Relaxed structures from a DFT study of a Si dangling bond (backed by one Ge, one O and one Si) near the interface of HfO2/SiO2 on Si0.75Ge0.25(001) strained to Si

They can include metastable forms and reference structures, such as a clean host or a free molecule. Learned potentials proposed many of the starting structures, and made any amorphous part.

A reaction's end (FGe22H4Hf33O130Si100, net moment 1 μB), relaxed in r2SCAN:
290
Lattice="10.8885 0 0 0 10.8885 0 1.0626 -0.3853 38.1647" pbc="T T T"
O 2.835 2.766 0.081
O 8.303 8.136 0.129
Si 4.041 3.862 0.226
Si 9.469 9.27 0.203
Si 1.586 1.749 0.328
Si 1.99 7.056 0.295
Si 4.061 9.389 0.282
Si 7.198 6.98 0.403
Si 7.495 1.802 0.488
Si 9.134 3.571 0.488
Ge 2.817 0.056 1.543
Si 0.235 8.136 1.501
Si 8.506 0.05 1.637
Si 5.668 2.772 1.61
Si 3.061 5.505 1.641
Ge 5.579 8.18 1.631
Ge 8.293 5.389 1.736
Ge 0.058 2.753 1.766
Si 4.284 1.374 2.939
Ge 1.548 4.21 3
Si 9.798 6.789 2.963
Si 1.509 9.521 2.971
Ge 7.01 9.613 2.971
Si 6.905 4.09 3.136
Si 4.325 6.806 3.112
Si 9.756 1.292 3.176
Si 5.601 0.04 4.374
Ge 2.922 2.734 4.36
Si 8.333 2.711 4.428
Si 0.189 5.506 4.436
Si 2.9 8.198 4.37
Ge 8.392 8.158 4.35
Si 5.638 5.47 4.515
Si 0.246 10.841 4.471
Si 1.576 1.365 5.804
Si 6.963 1.366 5.756
Si 4.247 4.103 5.788
Si 9.72 4.093 5.78
Si 7.029 6.828 5.825
Si 1.553 6.853 5.757
Si 4.273 9.547 5.769
Si 9.729 9.518 5.778
Ge 8.342 0 7.139
Ge 5.601 2.717 7.149
Si 2.953 0.04 7.168
Si 11.082 2.729 7.159
Ge 2.889 5.478 7.161
Si 8.395 5.468 7.174
Ge 11.057 8.147 7.175
Si 5.643 8.192 7.165
Si 9.722 1.367 8.527
Si 1.524 4.103 8.55
Si 4.299 6.816 8.542
Ge 1.557 9.568 8.549
Si 4.277 1.371 8.588
Ge 6.986 4.118 8.55
Si 9.711 6.793 8.6
Si 6.994 9.53 8.563
Si 5.674 0.024 9.931
Si 11.02 0.003 9.917
Si 2.926 2.791 9.901
Si 5.609 5.467 9.947
Si 8.345 8.172 9.943
Ge 8.351 2.697 9.957
Si 11.078 5.443 9.958
Ge 2.946 8.165 9.958
Si 1.532 1.402 11.142
Si 9.692 4.108 11.304
Si 1.545 6.799 11.337
Si 6.968 6.82 11.291
Si 4.357 9.554 11.285
Si 6.986 1.337 11.394
Si 4.276 4.118 11.36
Si 9.682 9.53 11.35
Ge 2.931 0.091 12.499
Ge 11.057 2.673 12.581
Si 5.627 2.726 12.742
Si 2.952 5.534 12.73
Ge 8.309 5.461 12.707
Ge 5.676 8.191 12.747
Si 11.077 8.169 12.691
Si 8.322 -0.041 12.788
Si 1.624 9.589 13.882
Si 4.266 1.318 14.05
Ge 1.548 4.095 13.961
Si 9.752 1.296 14.053
Si 9.728 6.835 14.09
Si 6.942 4.074 14.16
Si 4.223 6.93 14.186
Ge 7.029 9.517 14.354
Si 2.643 2.478 15.239
Si 0.523 0.17 15.309
Si 8.65 2.903 15.308
Si 10.851 5.196 15.297
Si 5.83 5.758 15.434
Si 3.257 8.8 15.356
Si 5.055 10.431 15.386
Si 8.243 7.819 15.632
O 1.55 1.368 15.745
O 9.725 4.064 15.767
O 7.052 6.731 15.907
O 3.141 3.206 16.601
O 8.162 2.118 16.661
O 11.157 10.258 16.725
H 5.285 -0.012 16.791
H 3.495 5.824 16.833
F 2.562 6.002 16.822
O 2.508 8.771 16.839
O 5.07 5.432 16.88
O 8.9 8.047 17.125
Si 1.266 9.39 17.693
O 6.501 3.571 17.959
Si 7.863 2.702 18.14
Si 2.615 3.344 18.125
O 10.093 5.883 18.119
O 1.077 3.905 18.214
Si 5.332 4.631 18.279
Si 9.817 7.469 18.343
O 11.235 8.239 18.362
O 9.232 3.454 18.619
O 2.716 1.886 18.793
O 3.851 4.196 18.794
Si 10.527 4.456 18.783
O 1.911 10.272 18.885
O 7.407 1.545 19.15
O 5.976 5.546 19.444
Si 2.061 0.759 19.724
O 9.035 7.69 19.779
O 0.572 1.317 20.085
O 6.665 10.084 20.144
Si 7.524 0.563 20.418
O 10.732 4.705 20.358
O 9.125 0.284 20.575
Si 6.396 5.18 20.97
O 2.92 0.551 21.071
Si 10.379 1.045 21.227
O 7.841 4.529 21.247
Si 9.215 7.978 21.369
Hf 6.004 8.804 21.473
O 5.288 4.15 21.595
O 6.382 6.657 21.66
O 10.379 8.951 21.721
O 7.081 1.21 21.822
O 3.26 5.752 21.821
Hf 9.735 4.467 21.981
O 4.152 8.229 22.04
O 10.019 2.421 22.081
O 9.34 6.577 22.241
O 7.87 8.56 22.192
O 2.858 3.135 22.335
O 1.553 7.69 22.309
Si 3.894 4.36 22.355
O 11.011 0.273 22.507
Si 3.018 7.18 22.526
O 5.398 10.273 22.742
Hf 3.151 1.028 22.973
O 11.302 4.814 23.301
Hf 0.69 9.227 23.278
Hf 7.589 6.631 23.483
O 2.579 9.944 23.461
Hf 6.579 0.845 23.709
O 4.91 1.96 23.755
O 1.581 1.808 23.893
O 3.843 4.599 24.011
O 6.474 5.007 23.974
Hf 10.428 1.533 24.13
O 8.864 4.857 24.107
O 8.404 1.973 24.178
O 3.351 7.203 24.203
O 5.887 7.613 24.191
Hf 1.848 3.823 24.334
Hf 4.44 9.185 24.284
O 11.461 7.821 24.814
Hf 10.431 6.026 24.892
O 8.729 7.445 24.943
O 10.635 10.591 24.898
Hf 5.044 5.922 25.14
O 6.216 10.14 25.059
O 3.714 0.338 25.214
Hf 7.505 3.604 25.17
O 10.999 3.075 25.419
O 1.382 5.475 25.625
O 6.581 1.664 25.719
Hf 4.546 2.196 25.893
O 2.717 3.003 26.058
O 5.591 4.01 26.084
Hf 2.156 7.311 26.165
O 3.716 8.767 26.187
O 6.7 6.266 26.481
O 3.761 6.019 26.664
O 8.599 9.76 26.683
O 9.789 5.988 26.766
Hf 6.814 -0.255 26.924
Hf 8.297 7.578 26.941
Hf 10.518 10.409 26.949
O 1.452 0.768 27.006
O 1.279 9.111 27.025
O 7.997 3.75 27.063
Hf 3.016 10.466 27.061
O 9.921 1.444 27.186
Hf 0.936 2.707 27.315
O 4.691 0.873 27.513
O 6.492 8.803 27.718
Hf 6.508 4.905 28.047
O 1.943 6.895 28.227
O 9.972 7.938 28.177
O 7.267 1.121 28.356
O 10.388 3.905 28.359
Hf 8.875 2.486 28.535
O 2.24 3.78 28.475
O 4.905 3.649 28.597
Hf 3.374 5.462 28.647
O 8.021 6.164 28.704
Hf 9.953 5.846 28.908
O 5.221 6.373 29.005
O 2.768 9.712 29.022
O 10.617 10.325 29.033
Hf 0.832 8.502 29.135
Hf 5.597 1.869 29.364
O 0.921 1.858 29.503
Hf 5.761 8.314 29.547
O 7.296 3.46 29.559
O 5.407 10.472 29.819
O 3.726 1.497 30.053
O 11.066 6.927 30.27
O 9.276 1.873 30.43
Hf 2.353 2.958 30.357
O 2.904 5.101 30.535
O 7.377 8.189 30.525
Hf 10.896 0.481 30.742
Hf 3.603 10.351 30.676
O 9.531 4.659 30.89
O 4.395 8.457 31.044
O 0.916 9.351 31.044
O 5.845 2.498 31.395
Hf 7.924 3.235 31.55
O 1.943 0.847 31.756
O 1.048 3.679 31.805
Si 10.569 4.495 32.109
Si 7.704 8.392 32.094
O 3.494 3.369 32.227
O 7.066 4.92 32.224
Hf 11.157 7.859 32.299
O 9.874 0.082 32.432
O 2.384 7.202 32.416
O 9.165 7.831 32.359
O 7.455 9.941 32.462
Hf 2.506 5.174 32.613
Si 4.826 2.592 32.67
O 7.798 1.694 32.781
O 11.226 5.803 32.778
O 6.491 7.58 32.91
O 3.207 9.827 32.855
O 4.257 1.107 33.04
Si 8.4 0.234 33.074
Si 2.743 0.466 33.145
O 4.714 5.932 33.091
Hf 4.045 7.94 33.117
O 9.745 3.576 33.206
Si 6.364 5.926 33.24
O 5.432 3.312 34.003
O 11.187 8.712 34.09
O 1.916 0.77 34.461
O 2.429 5.176 34.574
O 8.251 0.05 34.697
O 7.173 5.825 34.654
Si 9.966 3.422 34.869
O 3.406 7.589 34.972
O 11.494 2.874 35.205
O 8.774 2.493 35.407
O 9.626 4.901 35.411
O 9.247 7.456 35.393
O 3.475 2.533 35.478
Si 5.102 2.787 35.529
Si 10.746 8.124 35.519
Si 1.943 1.953 35.581
Si 8.477 6.047 35.611
Si 2.427 6.427 35.597
Si 7.792 1.225 35.707
O 6.18 1.552 35.66
O 11.808 6.958 35.876
O 5.436 3.779 36.783
O 10.805 9.197 36.77
O 1.845 1.263 37.044
O 2.834 5.852 37.067
O 7.862 5.97 37.112
O 8.114 0.761 37.211
H 5.776 9.577 37.241
H 10.695 3.622 37.335
O 4.008 7.906 37.971

A reaction's end (FGe22H4Hf33O130Si100, net moment 1 μB), relaxed in r2SCAN:
290
Lattice="10.8885 0 0 0 10.8885 0 1.0626 -0.3853 38.1647" pbc="T T T"
O 2.835 2.772 0.079
O 8.304 8.142 0.125
Si 4.042 3.868 0.22
Si 9.47 9.276 0.197
Si 1.588 1.754 0.325
Si 1.992 7.063 0.291
Si 4.062 9.395 0.273
Si 7.198 6.986 0.397
Si 7.497 1.807 0.483
Si 9.136 3.576 0.48
Ge 2.819 0.061 1.535
Si 0.236 8.142 1.493
Si 8.508 0.056 1.63
Si 5.67 2.779 1.602
Si 3.064 5.511 1.633
Ge 5.58 8.185 1.622
Ge 8.295 5.394 1.727
Ge 0.059 2.759 1.759
Si 4.285 1.38 2.929
Ge 1.549 4.217 2.987
Si 9.8 6.795 2.953
Si 1.511 9.527 2.962
Ge 7.01 9.619 2.96
Si 6.907 4.096 3.127
Si 4.327 6.811 3.103
Si 9.758 1.298 3.169
Ge 2.922 2.741 4.346
Ge 8.392 8.164 4.336
Si 5.603 0.046 4.362
Si 8.335 2.717 4.419
Si 0.192 5.512 4.423
Si 2.902 8.204 4.359
Si 0.248 -0.042 4.461
Si 5.641 5.475 4.505
Si 6.963 1.372 5.744
Si 1.555 6.858 5.742
Si 1.578 1.373 5.79
Si 4.247 4.107 5.775
Si 9.725 4.101 5.766
Si 7.031 6.835 5.811
Si 9.727 9.523 5.765
Si 4.275 9.554 5.755
Si 2.954 0.047 7.15
Ge 8.341 0.007 7.127
Ge 5.597 2.717 7.137
Si 11.085 2.737 7.145
Ge 2.893 5.486 7.146
Si 8.399 5.476 7.154
Ge 11.056 8.15 7.157
Si 5.646 8.2 7.15
Si 9.722 1.377 8.511
Si 1.531 4.108 8.532
Ge 6.989 4.124 8.521
Si 4.301 6.828 8.525
Ge 1.554 9.575 8.523
Si 4.277 1.367 8.578
Si 9.707 6.801 8.585
Si 6.993 9.539 8.553
Si 5.67 0.018 9.933
Si 11.023 0.008 9.893
Ge 8.339 2.7 9.936
Si 2.932 2.794 9.885
Si 11.078 5.447 9.93
Si 5.621 5.477 9.915
Ge 2.944 8.182 9.934
Si 8.349 8.191 9.931
Si 1.536 1.398 11.12
Si 4.304 4.12 11.32
Si 9.689 4.11 11.268
Si 1.543 6.812 11.296
Si 6.956 6.842 11.271
Si 4.341 9.554 11.296
Si 9.684 9.552 11.339
Si 6.981 1.341 11.387
Ge 2.938 0.118 12.508
Ge 11.026 2.643 12.537
Si 2.966 5.534 12.644
Si 5.645 2.743 12.741
Ge 8.316 5.485 12.658
Si 11.094 8.195 12.663
Si 8.309 -0.034 12.79
Ge 5.65 8.174 12.761
Ge 1.559 4.064 13.839
Si 1.63 9.609 13.881
Si 9.707 6.879 14.035
Si 9.737 1.312 14.07
Si 4.27 1.355 14.067
Si 6.984 4.112 14.124
Si 4.01 6.754 14.436
Ge 7.003 9.519 14.363
Si 10.886 5.219 15.133
Si 2.619 2.517 15.232
Si 0.52 0.183 15.307
Si 8.694 2.986 15.307
H 3.109 6.04 15.443
Si 3.251 8.833 15.377
Si 5.045 10.459 15.407
Si 5.864 5.734 15.459
Si 8.253 7.843 15.635
O 1.541 1.391 15.733
O 9.818 4.126 15.758
O 7.079 6.744 15.866
F 0.823 5.948 16.296
O 3.046 3.311 16.579
O 8.141 2.247 16.652
O 11.156 10.264 16.719
H 5.3 0.014 16.807
O 2.469 8.723 16.844
O 5.227 5.328 16.899
O 8.895 8.066 17.131
Si 1.245 9.383 17.697
Si 2.584 3.386 18.128
Si 7.873 2.683 18.188
O 6.457 3.465 18.198
O 9.983 5.897 18.219
O 1.06 3.969 18.252
Si 5.331 4.614 18.326
Si 9.777 7.493 18.382
O 11.205 8.251 18.387
O 2.68 1.904 18.745
O 9.238 3.441 18.665
O 3.819 4.223 18.8
Si 10.5 4.481 18.833
O 1.914 10.279 18.866
O 7.541 1.4 19.085
O 5.949 5.572 19.478
Si 2.052 0.774 19.696
O 8.998 7.76 19.811
O 11.445 1.309 20.068
O 6.684 10.036 20.152
Si 7.554 0.508 20.419
O 10.734 4.709 20.407
O 9.143 0.221 20.664
O 2.922 0.577 21.039
Si 6.392 5.17 20.987
Si 10.402 1.027 21.244
O 7.834 4.508 21.254
Si 9.194 7.987 21.408
Hf 6.002 8.775 21.483
O 5.283 4.138 21.609
O 6.39 6.641 21.693
O 7.062 1.208 21.784
O 3.253 5.743 21.834
O 10.362 8.945 21.784
Hf 9.718 4.452 22.01
O 10.032 2.404 22.094
O 4.149 8.214 22.052
O 9.319 6.567 22.247
O 7.854 8.559 22.242
O 2.842 3.132 22.336
O 1.55 7.683 22.324
Si 3.886 4.349 22.361
O 11.086 0.277 22.51
Si 3.013 7.17 22.541
O 5.4 10.26 22.736
Hf 3.137 1.024 22.951
O 11.295 4.81 23.322
Hf 0.7 9.223 23.302
Hf 7.585 6.626 23.511
O 2.595 9.941 23.456
Hf 6.577 0.842 23.681
O 4.897 1.941 23.738
O 1.595 1.807 23.921
O 3.841 4.582 24.02
O 6.471 4.993 23.988
Hf 10.439 1.528 24.135
O 8.861 4.854 24.126
O 8.407 1.965 24.169
O 3.348 7.191 24.216
O 5.881 7.603 24.213
Hf 1.846 3.82 24.347
Hf 4.443 9.184 24.292
O 11.467 7.815 24.835
Hf 10.433 6.021 24.909
O 10.635 10.584 24.9
O 8.737 7.444 24.96
O 6.223 10.141 25.047
O 3.716 0.325 25.226
Hf 7.503 3.591 25.178
Hf 5.039 5.91 25.15
O 10.995 3.067 25.429
O 1.381 5.468 25.645
O 6.576 1.661 25.701
Hf 4.539 2.187 25.878
O 2.717 3.002 26.073
O 5.588 3.998 26.1
Hf 2.161 7.306 26.18
O 3.718 8.763 26.196
O 6.701 6.26 26.488
O 3.763 6.011 26.677
O 8.602 9.757 26.687
O 9.788 5.98 26.781
Hf 6.82 -0.255 26.912
O 1.452 0.763 27.012
Hf 8.297 7.575 26.952
O 1.282 9.108 27.036
Hf 10.521 10.404 26.955
O 7.995 3.744 27.07
Hf 3.02 10.464 27.069
O 9.92 1.437 27.191
Hf 0.938 2.703 27.324
O 4.689 0.885 27.515
O 6.49 8.808 27.716
Hf 6.508 4.904 28.055
O 1.949 6.894 28.24
O 9.973 7.934 28.186
O 7.262 1.121 28.349
O 10.386 3.898 28.367
Hf 8.874 2.479 28.537
O 2.235 3.781 28.487
O 4.899 3.663 28.622
Hf 3.381 5.457 28.659
O 8.02 6.16 28.714
Hf 9.952 5.839 28.916
O 5.224 6.378 29.012
O 2.768 9.711 29.032
O 10.617 10.321 29.037
Hf 0.833 8.498 29.142
Hf 5.593 1.869 29.361
O 0.919 1.853 29.508
Hf 5.761 8.318 29.546
O 7.294 3.453 29.562
O 5.407 10.475 29.822
O 3.724 1.496 30.056
O 11.066 6.922 30.277
O 9.272 1.867 30.434
Hf 2.351 2.955 30.362
O 2.903 5.099 30.545
O 7.379 8.194 30.523
Hf 10.894 0.476 30.746
Hf 3.606 10.352 30.682
O 9.529 4.654 30.895
O 4.399 8.458 31.048
O 0.911 9.348 31.049
O 5.844 2.492 31.396
Hf 7.921 3.228 31.552
O 1.941 0.844 31.76
O 1.045 3.675 31.811
Si 10.567 4.491 32.113
Si 7.702 8.39 32.093
O 3.491 3.364 32.233
O 7.063 4.915 32.223
Hf 11.155 7.854 32.299
O 9.873 0.079 32.437
O 2.383 7.198 32.418
O 9.162 7.827 32.362
O 7.453 9.938 32.467
Hf 2.503 5.17 32.617
Si 4.824 2.587 32.67
O 7.796 1.691 32.787
O 11.223 5.799 32.784
O 6.489 7.576 32.906
O 3.204 9.823 32.859
O 4.256 1.101 33.041
Si 8.398 0.231 33.077
Si 2.741 0.462 33.148
O 4.713 5.928 33.094
Hf 4.045 7.937 33.115
O 9.741 3.572 33.209
Si 6.363 5.923 33.238
O 5.433 3.308 34.002
O 11.188 8.712 34.088
O 1.914 0.768 34.463
O 2.427 5.175 34.58
O 8.25 0.047 34.701
O 7.174 5.824 34.651
Si 9.963 3.42 34.87
O 3.405 7.589 34.973
O 11.492 2.873 35.205
O 8.773 2.492 35.412
O 9.625 4.9 35.412
O 9.248 7.457 35.392
O 3.474 2.532 35.478
Si 5.101 2.786 35.527
Si 10.746 8.126 35.517
Si 1.942 1.953 35.58
Si 8.477 6.048 35.607
Si 2.426 6.429 35.597
Si 7.79 1.224 35.708
O 6.178 1.551 35.663
O 11.808 6.962 35.88
O 5.436 3.783 36.778
O 10.804 9.203 36.765
O 1.844 1.265 37.043
O 2.833 5.854 37.067
O 7.861 5.973 37.109
O 8.111 0.758 37.212
H 5.778 9.582 37.231
H 10.7 3.628 37.328
O 4.009 7.913 37.964

A reaction's end (FGe22H4Hf33O130Si100, net moment 1 μB), relaxed in r2SCAN:
290
Lattice="10.8885 0 0 0 10.8885 0 1.0626 -0.3853 38.1647" pbc="T T T"
O 2.85 2.764 0.086
O 8.321 8.133 0.132
Si 4.056 3.862 0.223
Si 9.485 9.271 0.198
Si 1.601 1.748 0.331
Si 2.009 7.061 0.293
Si 4.082 9.392 0.285
Si 7.213 6.98 0.403
Si 7.512 1.802 0.489
Si 9.153 3.572 0.489
Ge 2.837 0.058 1.546
Si 0.255 8.142 1.5
Si 8.527 0.052 1.637
Si 5.688 2.777 1.611
Si 3.082 5.509 1.639
Ge 5.6 8.183 1.635
Ge 8.313 5.391 1.736
Ge 0.077 2.756 1.77
Si 4.307 1.377 2.941
Ge 1.571 4.213 2.999
Si 9.821 6.792 2.963
Si 1.532 9.522 2.974
Ge 7.034 9.615 2.973
Si 6.928 4.092 3.138
Si 4.348 6.807 3.113
Si 9.778 1.293 3.179
Si 5.628 0.044 4.377
Ge 2.947 2.739 4.361
Si 8.359 2.714 4.431
Si 0.216 5.51 4.437
Si 2.926 8.201 4.373
Ge 8.418 8.162 4.351
Si 0.272 -0.043 4.475
Si 5.665 5.475 4.518
Si 1.605 1.371 5.807
Si 6.991 1.369 5.761
Si 4.274 4.107 5.791
Si 9.75 4.097 5.782
Si 7.058 6.832 5.827
Si 1.581 6.855 5.761
Si 4.301 9.55 5.772
Si 9.757 9.52 5.781
Ge 8.373 0.005 7.145
Si 2.984 0.046 7.17
Si 0.226 2.735 7.164
Ge 5.63 2.721 7.152
Ge 2.92 5.482 7.168
Si 8.428 5.474 7.175
Ge 0.199 8.151 7.179
Si 5.675 8.197 7.17
Si 9.756 1.372 8.533
Ge 7.02 4.122 8.55
Si 4.334 6.821 8.548
Ge 1.588 9.574 8.549
Si 4.311 1.374 8.593
Si 1.559 4.106 8.559
Si 9.745 6.797 8.606
Si 7.027 9.536 8.572
Si 5.71 0.034 9.942
Si 11.057 0.008 9.924
Si 2.964 2.792 9.91
Si 8.383 8.18 9.95
Ge 8.385 2.704 9.959
Si 11.115 5.448 9.966
Si 5.649 5.471 9.95
Ge 2.982 8.18 9.958
Si 1.571 1.401 11.156
Si 9.725 4.111 11.309
Si 1.584 6.814 11.335
Si 7.008 6.826 11.295
Si 4.39 9.566 11.294
Si 7.028 1.346 11.405
Si 4.324 4.115 11.363
Si 9.719 9.538 11.361
Ge 2.971 0.1 12.526
Ge 11.083 2.666 12.585
Si 3.002 5.546 12.71
Ge 8.349 5.467 12.713
Ge 5.713 8.201 12.746
Si 11.119 8.179 12.7
Si 8.363 -0.03 12.804
Si 5.681 2.734 12.763
Ge 1.595 4.107 13.924
Si 1.668 9.586 13.91
Si 4.318 1.326 14.075
Si 9.797 1.293 14.087
Si 9.769 6.844 14.093
Si 6.993 4.093 14.181
Si 4.281 6.913 14.179
Ge 7.063 9.521 14.36
Si 2.689 2.517 15.226
Si 0.594 0.182 15.344
Si 8.71 2.929 15.322
Si 10.922 5.213 15.284
Si 3.307 8.754 15.354
Si 5.085 10.419 15.41
Si 5.868 5.769 15.466
Si 8.287 7.832 15.635
O 1.6 1.408 15.729
O 9.807 4.079 15.771
O 7.101 6.748 15.925
O 3.121 3.288 16.586
O 8.212 2.155 16.675
H 5.315 -0.038 16.82
O 2.537 8.608 16.841
O 11.324 10.315 16.809
O 5.096 5.445 16.87
O 8.981 8.096 17.108
Si 1.374 9.342 17.711
O 6.511 3.59 17.95
Si 7.886 2.754 18.146
Si 2.632 3.353 18.124
O 10.161 5.938 18.104
O 1.112 3.954 18.249
Si 5.331 4.655 18.253
Si 9.854 7.513 18.356
O 11.28 8.289 18.432
O 9.253 3.524 18.61
O 2.711 1.856 18.724
O 3.865 4.181 18.799
Si 10.549 4.511 18.799
O 2.209 10.154 18.906
O 7.462 1.607 19.17
O 5.964 5.556 19.436
H 3.527 9.353 19.376
F 4.341 8.837 19.581
Si 2.149 0.73 19.713
O 9.044 7.72 19.765
O 0.614 1.152 20.013
O 6.693 10.149 20.11
Si 7.553 0.597 20.417
O 10.716 4.764 20.373
O 9.148 0.284 20.567
Si 6.338 5.176 20.968
O 3.005 0.552 21.052
Si 10.422 1.021 21.196
O 7.791 4.54 21.257
Hf 5.86 8.822 21.302
Si 9.13 7.992 21.37
O 5.235 4.128 21.572
O 6.263 6.646 21.665
O 7.103 1.24 21.819
O 3.215 5.744 21.835
O 10.272 8.966 21.802
O 10.066 2.421 22.013
Hf 9.691 4.469 21.981
O 7.733 8.539 22.093
O 9.27 6.582 22.223
O 4.126 8.216 22.215
O 2.807 3.12 22.318
Si 3.849 4.338 22.348
O 1.518 7.698 22.296
O 11.069 0.282 22.485
Si 2.962 7.15 22.578
O 5.377 10.26 22.678
Hf 3.125 1.014 22.996
O 11.264 4.815 23.299
Hf 0.653 9.223 23.295
Hf 7.509 6.631 23.454
O 2.541 9.947 23.462
Hf 6.554 0.828 23.672
O 4.882 1.945 23.732
O 1.567 1.811 23.918
O 3.813 4.562 24.008
O 6.438 4.987 23.973
Hf 10.414 1.533 24.106
O 8.829 4.845 24.083
O 8.395 1.975 24.15
O 3.276 7.14 24.246
Hf 4.437 9.144 24.244
Hf 1.81 3.825 24.344
O 5.843 7.567 24.266
O 11.418 7.811 24.818
Hf 10.378 6.021 24.884
O 8.671 7.426 24.926
O 10.596 10.594 24.88
O 6.193 10.122 25.019
O 3.686 0.343 25.197
Hf 7.483 3.59 25.162
Hf 5.006 5.882 25.161
O 10.962 3.06 25.418
O 1.326 5.462 25.637
O 6.56 1.645 25.686
Hf 4.518 2.182 25.879
O 2.692 3 26.064
O 5.566 3.984 26.09
Hf 2.121 7.296 26.166
O 3.676 8.76 26.157
O 6.668 6.237 26.502
O 3.721 5.995 26.679
O 8.571 9.746 26.666
O 9.734 5.972 26.756
Hf 6.787 -0.265 26.891
Hf 8.258 7.56 26.928
Hf 10.489 10.399 26.94
O 1.425 0.755 26.994
O 1.246 9.099 27.018
Hf 2.991 10.451 27.039
O 7.966 3.728 27.061
O 9.898 1.43 27.189
Hf 0.912 2.695 27.314
O 4.668 0.859 27.497
O 6.458 8.799 27.703
Hf 6.484 4.886 28.061
O 1.916 6.886 28.235
O 9.944 7.919 28.165
O 7.238 1.104 28.335
O 10.359 3.892 28.355
Hf 8.848 2.469 28.528
O 2.21 3.773 28.482
O 4.877 3.637 28.615
Hf 3.349 5.454 28.657
O 7.994 6.146 28.718
Hf 9.924 5.835 28.902
O 5.197 6.364 29.012
O 2.745 9.7 29.005
O 10.588 10.312 29.026
Hf 11.691 8.491 29.126
Hf 5.573 1.845 29.361
O 0.901 1.844 29.502
Hf 5.741 8.309 29.54
O 7.274 3.438 29.562
O 5.38 10.463 29.817
O 3.702 1.48 30.05
O 11.033 6.921 30.268
O 9.252 1.852 30.426
Hf 2.335 2.946 30.358
O 2.878 5.088 30.545
O 7.36 8.196 30.519
Hf 10.874 0.468 30.735
Hf 3.569 10.335 30.666
O 9.516 4.638 30.894
O 4.373 8.445 31.036
O 0.906 9.34 31.035
O 5.831 2.473 31.395
Hf 7.907 3.217 31.549
O 1.924 0.835 31.758
O 1.033 3.66 31.814
Si 10.555 4.479 32.111
Si 7.689 8.386 32.089
O 3.483 3.356 32.229
O 7.053 4.903 32.228
Hf 11.143 7.846 32.289
O 9.862 0.068 32.431
O 2.37 7.187 32.415
O 9.15 7.825 32.356
O 7.44 9.931 32.473
Hf 2.491 5.158 32.617
Si 4.813 2.574 32.67
O 7.79 1.684 32.791
O 11.212 5.79 32.775
O 6.478 7.568 32.901
O 3.188 9.814 32.851
O 4.241 1.094 33.048
Si 8.391 0.223 33.079
Si 2.728 0.452 33.144
O 4.704 5.92 33.096
Hf 4.033 7.928 33.107
O 9.737 3.564 33.215
Si 6.355 5.916 33.24
O 5.427 3.295 34.001
O 11.183 8.698 34.083
O 1.909 0.76 34.467
O 2.419 5.169 34.582
O 8.251 0.042 34.705
O 7.17 5.822 34.654
Si 9.963 3.414 34.874
O 3.399 7.586 34.969
O 11.491 2.865 35.213
O 8.773 2.486 35.419
O 9.623 4.894 35.417
O 9.246 7.452 35.396
O 3.474 2.525 35.485
Si 5.102 2.777 35.529
Si 10.746 8.118 35.516
Si 1.942 1.944 35.584
Si 8.474 6.042 35.61
Si 2.425 6.425 35.597
Si 7.793 1.217 35.713
O 6.18 1.543 35.669
O 11.806 6.955 35.885
O 5.441 3.775 36.778
O 10.809 9.197 36.764
O 1.852 1.258 37.052
O 2.842 5.857 37.068
O 7.865 5.97 37.116
O 8.118 0.755 37.219
H 5.799 9.582 37.245
H 10.718 3.626 37.338
O 4.032 7.908 37.971
